Relaxed crystal structures

Hf2TiO6 (P21/c), relaxed in r2SCAN:
{"group": "P2_1/c", "cell": {"a": 7.816, "b": 4.973, "c": 10.814, "beta": 107.63}, "sites": [["Ti", "4e", 0.2897, 0.0342, 0.0267], ["Hf", "4e", 0.9417, 0.0077, 0.3356], ["Hf", "4e", 0.6166, 0.0547, 0.6638], ["O", "4e", 0.5286, 0.7512, 0.0272], ["O", "4e", 0.1885, 0.6922, 0.3698], ["O", "4e", 0.8579, 0.8165, 0.7198], ["O", "4e", 0.4314, 0.1853, 0.1924], ["O", "4e", 0.1103, 0.2125, 0.5123], ["O", "4e", 0.7581, 0.226, 0.8588]]}

Hf2TiO6 (Pbca), relaxed in r2SCAN:
{"group": "Pbca", "cell": {"a": 9.927, "b": 15.202, "c": 5.202}, "sites": [["Ti", "8c", 0.8662, 0.0132, 0.3494], ["Hf", "8c", 0.8551, 0.3506, 0.3387], ["Hf", "8c", 0.8651, 0.6781, 0.335], ["O", "8c", 0.7738, 0.2487, 0.5811], ["O", "8c", 0.7773, 0.5775, 0.5835], ["O", "8c", 0.7847, 0.918, 0.5821], ["O", "8c", 0.9707, 0.0528, 0.6636], ["O", "8c", 0.9563, 0.3929, 0.679], ["O", "8c", 0.9698, 0.7201, 0.6682]]}

CeHf2O6 (Pbcn), relaxed in PBE0:
{"group": "Pbcn", "cell": {"a": 15.304, "b": 5.631, "c": 5.315}, "sites": [["Ce", "4c", 0, 0.2238, 0.25], ["Hf", "8d", 0.1688, 0.3172, 0.695], ["O", "8d", 0.0806, 0.0815, 0.5598], ["O", "8d", 0.0894, 0.4352, 0.9839], ["O", "8d", 0.2397, 0.3892, 0.3676]]}
